Relaxed crystal structures

HfAu3 (Pmmn), relaxed in r2SCAN:
{"group": "Pmmn", "origin": 2, "cell": {"a": 4.82, "b": 6.059, "c": 4.918}, "sites": [["Hf", "2a", 0.25, 0.25, 0.1604], ["Au", "2b", 0.25, 0.75, 0.156], ["Au", "4e", 0.25, 0.5014, 0.6641]]}

HfGa3 (I4/mmm), relaxed in r2SCAN:
{"group": "I4/mmm", "cell": {"a": 3.859, "c": 9.025}, "sites": [["Hf", "2a", 0, 0, 0], ["Ga", "2b", 0, 0, 0.5], ["Ga", "4d", 0, 0.5, 0.25]]}

HfAl3 (I4/mmm), relaxed in r2SCAN:
{"group": "I4/mmm", "cell": {"a": 3.979, "c": 17.091}, "sites": [["Hf", "4e", 0, 0, 0.1195], ["Al", "4c", 0, 0.5, 0], ["Al", "4d", 0, 0.5, 0.25], ["Al", "4e", 0, 0, 0.3753]]}

HfAl3 (I4/mmm), relaxed in revTPSS:
{"group": "I4/mmm", "cell": {"a": 3.968, "c": 17.04}, "sites": [["Hf", "4e", 0, 0, 0.1196], ["Al", "4c", 0, 0.5, 0], ["Al", "4d", 0, 0.5, 0.25], ["Al", "4e", 0, 0, 0.3752]]}

HfNb3 (Immm), relaxed in r2SCAN:
{"group": "Immm", "cell": {"a": 3.356, "b": 4.854, "c": 9.304}, "sites": [["Hf", "2a", 0, 0, 0], ["Nb", "2c", 0.5, 0.5, 0], ["Nb", "4j", 0.5, 0, 0.2637]]}

HfNb3 (Fm-3m), relaxed in r2SCAN:
{"group": "Fm-3m", "cell": {"a": 6.708}, "sites": [["Hf", "4a", 0, 0, 0], ["Nb", "4b", 0.5, 0.5, 0.5], ["Nb", "8c", 0.25, 0.25, 0.25]]}

HfTi3 (P63/mmc), relaxed in r2SCAN:
{"group": "P6_3/mmc", "cell": {"a": 6.036, "c": 4.728}, "sites": [["Hf", "2c", "1/3", "2/3", 0.25], ["Ti", "6h", 0.8386, 0.6772, 0.25]]}

HfTi3 (P6/mmm), relaxed in r2SCAN:
{"group": "P6/mmm", "cell": {"a": 4.707, "c": 11.693}, "sites": [["Hf", "1b", 0, 0, 0.5], ["Hf", "2e", 0, 0, 0.2461], ["Ti", "1a", 0, 0, 0], ["Ti", "4h", "1/3", "2/3", 0.1197], ["Ti", "4h", "1/3", "2/3", 0.373]]}
